Relaxed point defects in LiAsSi5Mg4CaCr4O24 (C2)

Each is one defect in a periodic cell, named by the atoms that it adds and removes. Nearby atoms may have rearranged, and its site needn't be the most stable one. Unless it was free, the lattice is the bulk crystal's, which may come from another functional.

One O vacancy (As2Ca2Cr8Li2Mg8O47Si10), relaxed in r2SCAN+U:
79
Lattice="-5.8524 0 -8.2906 -5.8746 8.3047 0.016 0 16.6095 0" pbc="T T T"
Li -6.046 0.355 -8.264
O -7.707 7.034 -7.955
O -7.977 13.653 -7.888
O -9.936 17.735 -7.912
Li -5.943 8.414 -7.816
O -9.71 11.406 -7.766
O -6.704 4.621 -7.2
Ca -7.333 11.45 -7.215
Si -7.339 19.707 -7.239
Si -10.258 21.818 -7.169
O -10.845 20.288 -7.116
O -9.856 8.585 -7.029
Mg -10.467 13.286 -7.049
O -7.783 16.282 -7.012
O -6.247 1.933 -6.911
O -5.493 14.626 -6.785
O -5.425 6.868 -6.416
Cr -4.412 2.03 -6.21
Cr -7.311 6.21 -6.182
O -6.208 9.597 -6.245
Cr -4.389 10.341 -6.187
Cr -7.349 14.54 -6.219
O -8.438 19.382 -6.063
O -9.136 22.113 -5.993
O -9.176 14.33 -5.454
O -4.806 3.769 -5.351
O -8.464 10.424 -5.431
O -6.981 12.803 -5.275
Si -4.381 7.237 -5.187
O -3.777 8.767 -5.175
Mg -7.367 17.587 -5.234
O -7.875 7.76 -5.129
Si -7.327 9.301 -5.099
Mg -4.531 15.497 -5.128
O -5.045 17.603 -4.702
O -6.749 15.535 -4.621
O -6.903 5.345 -4.477
O -4.806 11.243 -4.452
Mg -8.798 20.778 -4.15
Mg -2.922 4.256 -4.105
Si -5.885 12.438 -4.112
Si -5.864 20.736 -4.138
O -4.814 13.652 -3.793
O -6.956 19.556 -3.824
O -5.031 7.217 -3.681
O -6.68 9.348 -3.589
Si -4.421 17.622 -3.179
Mg -7.238 7.233 -3.117
Mg -4.48 9.388 -3.115
Si -7.35 15.561 -3.092
O -3.839 16.086 -3.13
O -7.959 17.085 -3.082
O -4.761 4.498 -2.982
O -3.277 2.145 -2.875
O -6.929 12.134 -2.882
O -2.576 6.07 -2.775
O -2.601 13.85 -2.284
O -3.313 11.132 -2.205
Cr -1.471 2.069 -2.061
Cr -4.427 6.224 -2.073
Cr -4.427 14.535 -2.119
O -5.549 17.956 -2.073
Cr -7.347 18.678 -2.115
O -6.247 15.163 -1.95
O -6.26 22.954 -1.471
O -5.505 10.307 -1.365
O -4.001 8.012 -1.325
O -1.858 16.965 -1.219
Mg -1.366 5.167 -1.081
O -0.902 12.006 -1.147
Si -1.495 13.529 -1.107
Si -4.408 11.46 -1.027
O -4.985 13.017 -0.989
Ca -4.415 19.696 -1.029
O -2.06 3.126 -0.485
O -3.83 5.332 -0.404
O -1.879 9.544 -0.344
As -3.061 16.371 -0.083
As -2.955 8.275 -0.025
